Relaxed structures from a DFT study of O on C's site at the Si core of the 30° Shockley partial in SiC (F-43m)

They can include metastable forms and reference structures, such as a clean host or a free molecule. Learned potentials proposed many of the starting structures, and made any amorphous part.

The defect in the dipole's cell (C287OSi288), relaxed in r2SCAN:
576
Lattice="16.4965 -15.1155 0.7512 15.6266 15.1155 -0.6638 0 0 12.3218" pbc="T T T"
C 9.608 7.223 -0.277
Si 20.343 5.351 -0.154
C 20.323 7.23 -0.167
Si 11.405 7.848 -0.199
Si 22.092 7.867 -0.22
C 11.421 9.745 -0.186
Si 13.277 2.821 -0.09
Si 18.622 2.831 -0.067
C 13.227 4.705 -0.144
C 18.576 4.715 -0.116
Si 15.007 5.335 -0.122
C 14.988 7.222 -0.139
Si 16.768 7.85 -0.131
C 16.77 9.737 -0.113
Si 13.213 10.381 -0.13
Si 18.547 10.363 -0.128
C 18.565 12.248 -0.08
C 13.246 12.28 -0.076
Si 11.671 0.298 0.042
Si 16.945 0.311 0.038
C 16.859 2.196 -0.048
Si 15.047 12.904 -0.042
C 9.976 -0.362 0.116
Si 9.99 -2.25 0.23
Si 20.647 -2.185 0.183
C 22.522 -5.335 0.317
C 24.321 -2.763 0.338
Si 8.253 -4.81 0.369
Si 24.315 -4.686 0.385
C 8.274 -2.991 0.361
C 6.463 -5.385 0.455
Si 4.702 -2.233 0.543
Si 26.136 -2.168 0.636
C 4.729 -0.336 0.653
Si 3.04 0.319 0.734
C 31.634 -0.314 0.813
Si 29.86 0.331 0.853
C 3.233 2.21 0.909
C 26.272 -0.285 1.02
Si 5.055 2.82 0.971
C 5.096 4.712 1.056
Si 26.51 2.937 1.179
C 26.536 4.798 1.194
Si 6.903 5.316 1.188
Si 8.709 7.868 1.237
C 7.366 -0.5 1.258
C 8.786 2.144 1.316
C 24.744 2.364 1.285
C 10.527 4.697 1.326
Si 22.991 5.406 1.311
C 22.981 7.27 1.309
Si 10.568 2.806 1.384
Si 21.272 2.852 1.426
C 15.908 4.708 1.428
C 21.236 4.735 1.382
Si 12.317 5.328 1.377
Si 17.681 5.339 1.422
C 12.306 7.22 1.354
C 17.66 7.223 1.406
Si 14.093 7.852 1.394
Si 19.434 7.852 1.383
C 14.103 9.745 1.41
C 19.43 9.733 1.396
Si 15.89 10.372 1.433
C 23.081 -0.308 1.53
C 14.187 2.191 1.475
C 19.519 2.206 1.482
Si 15.957 2.823 1.479
C 15.925 12.264 1.486
Si 17.713 12.896 1.483
C 12.531 -0.326 1.621
C 17.854 -0.318 1.593
Si 9.001 0.268 1.571
Si 14.288 0.307 1.586
Si 19.609 0.321 1.569
Si 24.709 0.542 1.638
C 14.388 -12.894 1.693
Si 16.175 -12.271 1.668
C 16.228 -10.379 1.731
Si 18.015 -9.754 1.742
Si 16.225 -4.717 1.74
C 16.181 -2.833 1.69
Si 12.614 -2.209 1.708
Si 17.951 -2.202 1.688
Si 12.688 -9.724 1.787
C 18.033 -7.863 1.765
C 12.692 -7.846 1.802
Si 14.468 -7.226 1.767
Si 19.82 -7.239 1.8
C 14.451 -5.343 1.754
C 19.814 -5.347 1.782
Si 10.89 -4.73 1.819
Si 21.6 -4.714 1.83
C 10.858 -2.849 1.782
C 21.561 -2.824 1.769
Si 7.358 -2.301 1.84
Si 23.335 -2.159 1.794
C 23.416 -7.889 1.917
Si 9.135 -7.238 1.906
C 9.125 -5.371 1.913
C 25.221 -5.335 1.958
Si 5.576 -4.76 2.01
C 5.588 -2.889 2.034
Si 27.026 -4.73 2.094
Si 5.794 0.275 2.109
C 27.064 -2.836 2.16
Si 28.877 -2.211 2.237
C 2.173 -0.324 2.261
Si 0.42 0.317 2.303
C 29.018 -0.317 2.396
Si 27.289 0.328 2.514
C 5.987 2.153 2.501
C 27.371 2.234 2.668
Si 7.815 2.742 2.778
C 7.813 4.66 2.764
C 23.875 4.809 2.838
Si 9.607 5.314 2.838
Si 25.657 5.403 2.753
C 9.609 7.221 2.802
Si 23.889 2.956 2.858
C 13.224 4.699 2.934
Si 20.345 5.353 2.928
C 14.989 7.221 2.938
C 20.324 7.234 2.915
Si 11.406 7.845 2.879
Si 16.77 7.852 2.947
Si 22.094 7.874 2.864
C 11.424 9.741 2.89
C 11.486 2.18 2.967
C 16.863 2.197 3.034
C 22.166 2.228 2.969
Si 13.271 2.813 2.991
Si 18.625 2.831 3.015
C 18.577 4.716 2.965
Si 15.005 5.332 2.957
C 16.777 9.741 2.964
Si 13.218 10.368 2.954
Si 18.557 10.369 2.951
C 13.261 12.261 3.017
C 18.597 12.261 2.996
Si 15.057 12.897 3.044
C 15.201 -0.321 3.134
C 20.492 -0.311 3.141
Si 11.589 0.3 3.135
Si 16.957 0.311 3.121
Si 22.228 0.334 3.079
C 17.052 -12.903 3.194
Si 18.85 -12.276 3.207
C 13.517 -2.838 3.247
Si 15.279 -2.206 3.219
C 9.793 -0.343 3.216
Si 13.522 -12.259 3.257
C 13.565 -10.369 3.308
C 18.903 -10.384 3.281
Si 20.7 -9.765 3.337
Si 15.345 -9.746 3.281
C 15.356 -7.858 3.303
Si 17.137 -7.233 3.302
C 11.788 -5.352 3.344
C 17.124 -5.346 3.289
Si 13.556 -4.72 3.296
Si 18.905 -4.72 3.305
C 18.86 -2.833 3.254
Si 9.946 -2.218 3.315
Si 20.634 -2.196 3.272
C 10.03 -7.852 3.423
C 20.722 -7.867 3.354
Si 11.803 -7.228 3.356
Si 22.517 -7.242 3.429
C 22.524 -5.333 3.397
C 24.333 -2.752 3.409
C 6.454 -5.368 3.539
Si 8.218 -4.731 3.457
Si 24.32 -4.682 3.462
C 8.179 -2.814 3.453
Si 4.765 -2.241 3.618
Si 26.182 -2.188 3.707
C 4.942 -0.348 3.707
Si 3.141 0.304 3.794
C 31.654 -0.323 3.912
C 26.42 -0.321 4.044
Si 29.907 0.319 3.962
Si 24.776 0.533 3.991
C 3.257 2.198 3.981
Si 5.07 2.808 4.044
C 5.102 4.707 4.129
Si 26.538 2.908 4.246
C 26.551 4.776 4.267
Si 6.905 5.313 4.264
Si 8.709 7.864 4.315
C 8.75 2.123 4.415
C 24.784 2.347 4.377
C 10.519 4.684 4.408
Si 22.995 5.392 4.396
C 12.308 7.203 4.427
C 22.983 7.26 4.388
Si 10.553 2.79 4.47
Si 21.276 2.848 4.511
C 15.906 4.709 4.508
C 21.237 4.731 4.463
Si 12.314 5.316 4.455
Si 17.679 5.339 4.502
C 17.656 7.224 4.487
Si 14.094 7.841 4.473
Si 19.43 7.852 4.464
C 14.111 9.731 4.488
C 19.425 9.732 4.481
Si 15.894 10.366 4.512
C 23.208 -0.274 4.636
Si 14.291 0.307 4.649
C 14.188 2.191 4.553
C 19.521 2.205 4.565
Si 15.958 2.823 4.559
C 15.939 12.256 4.563
Si 17.723 12.895 4.556
Si 16.177 -12.269 4.748
C 12.538 -0.329 4.67
C 17.853 -0.318 4.684
Si 19.609 0.32 4.667
C 14.393 -12.9 4.772
C 16.228 -10.379 4.811
Si 18.015 -9.751 4.822
C 18.033 -7.861 4.845
Si 14.468 -7.228 4.85
C 14.45 -5.344 4.838
Si 16.224 -4.718 4.822
C 10.858 -2.856 4.838
C 16.179 -2.833 4.775
C 21.58 -2.813 4.847
Si 12.614 -2.213 4.775
Si 17.949 -2.203 4.773
Si 8.929 0.26 4.823
Si 12.694 -9.729 4.868
C 12.693 -7.85 4.885
Si 19.822 -7.236 4.881
C 19.818 -5.343 4.862
Si 10.89 -4.735 4.887
Si 21.607 -4.708 4.909
Si 23.369 -2.146 4.877
C 23.416 -7.891 4.995
Si 9.135 -7.244 4.97
C 9.126 -5.378 4.961
C 25.221 -5.339 5.037
Si 5.57 -4.763 5.102
C 5.573 -2.896 5.147
Si 7.334 -2.294 5.102
Si 27.03 -4.745 5.172
C 27.071 -2.851 5.242
Si 28.885 -2.217 5.321
C 2.207 -0.324 5.308
Si 0.459 0.315 5.363
Si 5.715 0.29 5.364
C 29.015 -0.32 5.488
Si 27.258 0.331 5.579
C 5.952 2.176 5.6
C 7.338 -0.488 5.681
C 27.381 2.225 5.751
C 7.806 4.666 5.846
Si 25.66 5.384 5.831
Si 7.795 2.755 5.869
Si 23.908 2.897 5.938
C 23.886 4.774 5.915
Si 9.604 5.311 5.918
C 9.609 7.214 5.881
Si 22.089 7.867 5.94
C 11.502 2.181 6.045
C 22.172 2.227 6.048
C 13.225 4.704 6.016
C 18.574 4.715 6.045
Si 15.005 5.334 6.039
Si 20.341 5.35 6.007
C 14.987 7.221 6.023
C 20.32 7.229 5.994
Si 11.412 7.824 5.951
Si 16.766 7.85 6.03
C 11.439 9.701 5.951
C 16.769 9.737 6.049
Si 13.226 10.353 6.028
Si 18.546 10.364 6.035
C 16.859 2.196 6.114
Si 13.276 2.82 6.071
Si 18.623 2.831 6.095
C 13.283 12.243 6.085
C 18.565 12.249 6.084
Si 15.075 12.892 6.12
C 15.185 -0.32 6.217
C 20.539 -0.304 6.215
Si 11.67 0.298 6.203
Si 16.948 0.311 6.204
Si 22.302 0.349 6.161
C 17.062 -12.904 6.269
Si 13.529 -12.265 6.339
Si 18.857 -12.276 6.283
C 13.506 -2.835 6.329
C 18.869 -2.829 6.333
Si 15.272 -2.205 6.301
Si 20.648 -2.189 6.349
C 9.975 -0.363 6.277
C 13.568 -10.375 6.389
C 18.905 -10.385 6.357
Si 20.702 -9.769 6.413
Si 15.347 -9.748 6.363
C 15.357 -7.86 6.384
C 20.722 -7.871 6.433
Si 11.799 -7.23 6.436
Si 17.138 -7.233 6.383
C 11.779 -5.349 6.426
C 17.127 -5.345 6.37
Si 13.551 -4.72 6.377
Si 18.909 -4.717 6.386
Si 9.989 -2.251 6.391
C 10.025 -7.854 6.502
Si 22.516 -7.248 6.508
C 22.522 -5.339 6.476
Si 8.251 -4.81 6.53
Si 24.316 -4.695 6.541
C 8.272 -2.991 6.522
C 24.325 -2.771 6.489
C 6.46 -5.385 6.615
Si 4.702 -2.232 6.706
Si 26.159 -2.209 6.766
C 4.731 -0.336 6.817
Si 3.042 0.318 6.899
C 31.705 -0.326 6.978
Si 29.963 0.315 7.012
C 26.318 -0.314 7.061
C 3.232 2.209 7.071
Si 5.054 2.818 7.133
C 5.095 4.71 7.217
Si 26.527 2.872 7.332
Si 6.901 5.311 7.348
C 7.366 -0.5 7.42
C 26.551 4.751 7.351
Si 8.706 7.852 7.395
C 8.785 2.142 7.477
C 24.762 2.325 7.473
Si 10.567 2.804 7.545
C 10.526 4.694 7.487
C 21.237 4.733 7.539
Si 12.316 5.324 7.539
Si 22.993 5.399 7.46
C 12.305 7.213 7.517
C 22.981 7.265 7.462
Si 19.431 7.853 7.543
C 14.185 2.192 7.636
C 19.523 2.206 7.641
Si 15.956 2.824 7.64
Si 21.276 2.849 7.586
C 15.905 4.709 7.59
Si 17.679 5.34 7.583
C 17.657 7.224 7.568
Si 14.092 7.846 7.56
C 14.102 9.737 7.58
C 19.428 9.733 7.558
Si 15.888 10.368 7.6
C 23.164 -0.291 7.735
Si 9 0.268 7.732
Si 14.286 0.308 7.748
Si 19.626 0.321 7.737
C 15.927 12.259 7.659
Si 17.714 12.895 7.652
Si 16.184 -12.271 7.83
C 12.53 -0.326 7.782
C 17.865 -0.317 7.758
C 14.403 -12.905 7.851
C 16.231 -10.381 7.892
Si 18.017 -9.754 7.903
Si 12.692 -9.74 7.947
C 18.034 -7.863 7.926
Si 14.467 -7.231 7.928
C 14.45 -5.347 7.916
C 19.818 -5.345 7.943
Si 16.225 -4.718 7.901
C 10.857 -2.851 7.942
C 16.182 -2.833 7.853
C 21.578 -2.819 7.93
Si 12.613 -2.21 7.869
Si 17.955 -2.202 7.851
Si 24.821 0.516 7.885
C 12.692 -7.858 7.963
Si 19.822 -7.238 7.961
Si 10.889 -4.731 7.979
Si 21.606 -4.711 7.988
Si 7.357 -2.3 8.002
Si 23.361 -2.159 7.957
C 23.413 -7.896 8.077
Si 9.135 -7.241 8.064
C 9.125 -5.373 8.072
C 25.219 -5.358 8.113
Si 5.574 -4.759 8.17
Si 27.04 -4.802 8.218
C 27.098 -2.954 8.243
C 5.587 -2.889 8.196
Si 5.793 0.274 8.273
Si 28.9 -2.247 8.375
C 2.181 -0.326 8.434
C 29.09 -0.344 8.499
Si 27.363 0.228 8.533
Si 0.43 0.313 8.48
C 5.986 2.152 8.664
C 27.367 2.143 8.852
Si 7.815 2.74 8.94
C 7.811 4.658 8.926
Si 25.66 5.397 8.902
Si 23.879 2.975 9.015
C 23.874 4.823 8.986
Si 9.606 5.311 9
C 9.607 7.216 8.965
Si 11.404 7.839 9.045
Si 22.094 7.875 9.018
C 11.485 2.181 9.128
C 22.165 2.235 9.128
C 13.222 4.701 9.099
C 18.577 4.717 9.124
Si 15.004 5.333 9.121
Si 20.344 5.354 9.085
C 14.987 7.221 9.104
C 20.324 7.234 9.073
Si 16.769 7.851 9.111
C 11.416 9.732 9.057
C 16.775 9.74 9.13
Si 13.208 10.368 9.121
Si 18.556 10.368 9.115
C 16.862 2.197 9.192
Si 13.269 2.815 9.154
Si 18.624 2.832 9.173
C 13.241 12.264 9.188
C 18.596 12.259 9.163
Si 15.042 12.898 9.212
C 15.2 -0.321 9.293
C 20.525 -0.304 9.308
Si 11.588 0.3 9.296
Si 16.956 0.312 9.279
Si 22.274 0.348 9.263
C 17.053 -12.905 9.361
Si 13.522 -12.286 9.424
Si 18.851 -12.276 9.371
C 18.903 -10.384 9.443
Si 15.344 -9.754 9.443
C 17.127 -5.345 9.45
C 13.517 -2.838 9.408
C 18.87 -2.829 9.414
Si 15.279 -2.205 9.38
Si 20.65 -2.189 9.433
C 9.792 -0.343 9.377
C 13.56 -10.388 9.469
Si 20.7 -9.765 9.498
C 15.355 -7.863 9.464
C 20.722 -7.867 9.515
Si 11.804 -7.23 9.514
Si 17.137 -7.234 9.463
C 11.789 -5.353 9.503
Si 13.557 -4.72 9.456
Si 18.91 -4.717 9.466
Si 9.945 -2.218 9.475
C 10.033 -7.856 9.575
Si 22.517 -7.245 9.59
C 22.526 -5.333 9.556
Si 8.217 -4.73 9.616
Si 24.323 -4.7 9.62
C 8.179 -2.814 9.613
C 24.36 -2.757 9.563
C 6.454 -5.368 9.696
O 26.808 -0.819 9.703
Si 26.236 -2.363 9.757
Si 4.764 -2.241 9.782
C 4.941 -0.348 9.873
Si 3.139 0.303 9.963
C 31.625 -0.321 10.084
Si 29.863 0.319 10.128
C 3.256 2.197 10.146
Si 5.069 2.808 10.206
C 5.101 4.706 10.29
Si 24.936 0.611 10.395
Si 26.519 2.93 10.416
C 26.553 4.794 10.417
Si 6.904 5.313 10.425
C 24.742 2.441 10.539
Si 22.992 5.405 10.55
C 22.982 7.269 10.544
Si 8.706 7.861 10.477
C 8.751 2.124 10.577
Si 10.554 2.791 10.633
C 10.519 4.687 10.571
C 21.235 4.737 10.62
Si 12.313 5.322 10.621
C 12.304 7.214 10.599
C 17.658 7.223 10.648
Si 14.091 7.848 10.639
Si 19.432 7.851 10.624
C 19.427 9.73 10.642
C 14.188 2.192 10.714
C 19.517 2.208 10.721
Si 15.958 2.824 10.719
Si 21.269 2.855 10.667
C 15.907 4.709 10.669
Si 17.681 5.339 10.663
C 14.102 9.74 10.657
Si 15.889 10.369 10.677
C 15.926 12.26 10.729
Si 17.714 12.896 10.721
C 12.537 -0.328 10.83
C 17.85 -0.317 10.837
C 23.258 -0.247 10.818
Si 14.29 0.307 10.809
Si 19.605 0.323 10.818
C 14.384 -12.901 10.945
Si 16.172 -12.271 10.914
C 16.181 -2.832 10.934
Si 12.614 -2.212 10.935
Si 17.951 -2.201 10.931
C 16.226 -10.379 10.974
Si 18.014 -9.751 10.983
Si 12.695 -9.724 11.026
C 18.034 -7.859 11.007
C 12.696 -7.845 11.043
Si 14.469 -7.226 11.01
Si 19.824 -7.234 11.042
C 14.452 -5.342 10.998
C 19.823 -5.338 11.023
Si 10.891 -4.733 11.045
Si 16.226 -4.717 10.983
C 10.859 -2.855 10.997
C 21.601 -2.801 11.006
Si 23.401 -2.129 11.044
Si 8.93 0.261 10.984
Si 9.136 -7.241 11.124
C 9.127 -5.376 11.118
Si 21.614 -4.7 11.07
C 23.414 -7.892 11.156
C 25.214 -5.344 11.201
Si 5.572 -4.765 11.262
Si 27.015 -4.744 11.344
C 5.575 -2.898 11.309
Si 7.336 -2.294 11.263
C 27.025 -2.843 11.406
Si 28.823 -2.183 11.475
C 2.187 -0.323 11.475
Si 0.43 0.316 11.531
Si 5.717 0.291 11.525
C 28.844 -0.271 11.62
C 7.339 -0.488 11.842
Si 27.02 0.479 11.798
C 5.954 2.177 11.762
C 27.36 2.32 11.951
Si 7.796 2.757 12.031
C 7.807 4.669 12.008
Si 25.653 5.405 11.988
Si 23.879 2.95 12.093
C 23.873 4.813 12.08
Si 9.605 5.317 12.081
C 11.503 2.183 12.207
C 22.158 2.237 12.205
Si 22.27 0.352 12.302
C 17.056 -12.904 12.433
Si 18.854 -12.276 12.445
C 15.183 -0.32 12.376
C 20.515 -0.301 12.362
Si 13.517 -12.243 12.51
C 18.904 -10.385 12.518
Si 15.347 -9.741 12.525
C 15.359 -7.854 12.545
Si 17.14 -7.231 12.544
C 17.129 -5.343 12.53
Si 13.552 -4.717 12.537
Si 18.91 -4.716 12.546
C 13.507 -2.834 12.489
C 18.87 -2.828 12.491
Si 15.273 -2.204 12.46
C 13.568 -10.358 12.551
Si 20.701 -9.769 12.574
C 20.722 -7.87 12.594
Si 11.8 -7.223 12.595
C 11.78 -5.344 12.585
C 10.024 -7.839 12.658
Si 22.516 -7.245 12.67
